Relaxed structures: PtSeS on Mo0.5W0.5S2

In the stack, the two sheets are strained by up to about 3% to share a cell.

The stack (Mo8Pt13S45Se13W8), relaxed in r2SCAN+rVV10:
87
Lattice="12.8516 0 0 6.4258 11.1304 0 0 0 23.0702" pbc="T T F"
S 3.214 1.858 7.015
S 6.425 1.858 7.016
S 9.638 1.86 7.012
S 12.852 1.858 7.01
S 4.819 4.634 7.014
S 8.033 4.635 7.013
S 11.245 4.636 7.011
S 14.46 4.635 7.012
S 6.425 7.423 7.015
S 9.639 7.423 7.016
S 12.852 7.424 7.017
S 16.064 7.423 7.016
S 8.032 10.198 7.01
S 11.246 10.199 7.014
S 14.456 10.2 7.012
S 17.67 10.198 7.008
W 4.82 2.789 8.563
W 8.032 2.792 8.56
W 11.247 2.791 8.555
W 14.46 2.789 8.557
Mo 3.213 5.559 8.562
Mo 6.425 5.558 8.563
Mo 9.64 5.559 8.561
Mo 12.854 5.558 8.56
W 8.031 8.353 8.56
W 11.245 8.354 8.563
W 14.457 8.356 8.562
W 17.669 8.355 8.559
Mo 6.425 11.122 8.553
Mo 9.638 11.121 8.56
Mo 12.85 11.125 8.562
Mo 16.063 11.126 8.555
S 3.212 1.852 10.104
S 6.428 1.86 10.109
S 9.643 1.864 10.097
S 12.853 1.854 10.093
S 4.818 4.633 10.114
S 8.037 4.636 10.112
S 11.251 4.633 10.106
S 14.462 4.63 10.109
S 6.421 7.425 10.105
S 9.638 7.422 10.11
S 12.853 7.424 10.109
S 16.061 7.426 10.108
S 8.026 10.195 10.104
S 11.244 10.197 10.113
S 14.456 10.205 10.108
S 17.667 10.203 10.098
S 5.749 0.455 13.468
S 9.204 1.307 13.477
S 12.665 2.172 13.48
S 3.277 3.03 13.47
S 6.733 3.88 13.468
S 10.189 4.738 13.472
S 13.653 5.594 13.47
S 4.267 6.446 13.469
S 7.727 7.305 13.469
S 11.184 8.162 13.466
S 14.646 9.011 13.47
S 18.109 9.869 13.479
S 8.719 10.734 13.474
Pt 0.311 0.17 14.716
Pt 3.771 1.028 14.714
Pt 7.228 1.883 14.714
Pt 10.689 2.739 14.716
Pt 14.151 3.596 14.715
Pt 4.759 4.451 14.714
Pt 8.218 5.307 14.714
Pt 11.678 6.164 14.712
Pt 15.139 7.018 14.714
Pt 5.748 7.874 14.716
Pt 9.209 8.732 14.713
Pt 12.667 9.587 14.711
Pt 16.127 10.443 14.715
Se 11.184 0.74 16.094
Se 1.794 1.598 16.094
Se 5.253 2.455 16.096
Se 8.711 3.31 16.095
Se 12.173 4.167 16.094
Se 15.634 5.021 16.095
Se 6.241 5.877 16.096
Se 9.7 6.734 16.094
Se 13.161 7.59 16.093
Se 16.622 8.445 16.095
Se 7.231 9.302 16.094
Se 10.692 10.16 16.093
Se 14.149 11.015 16.094
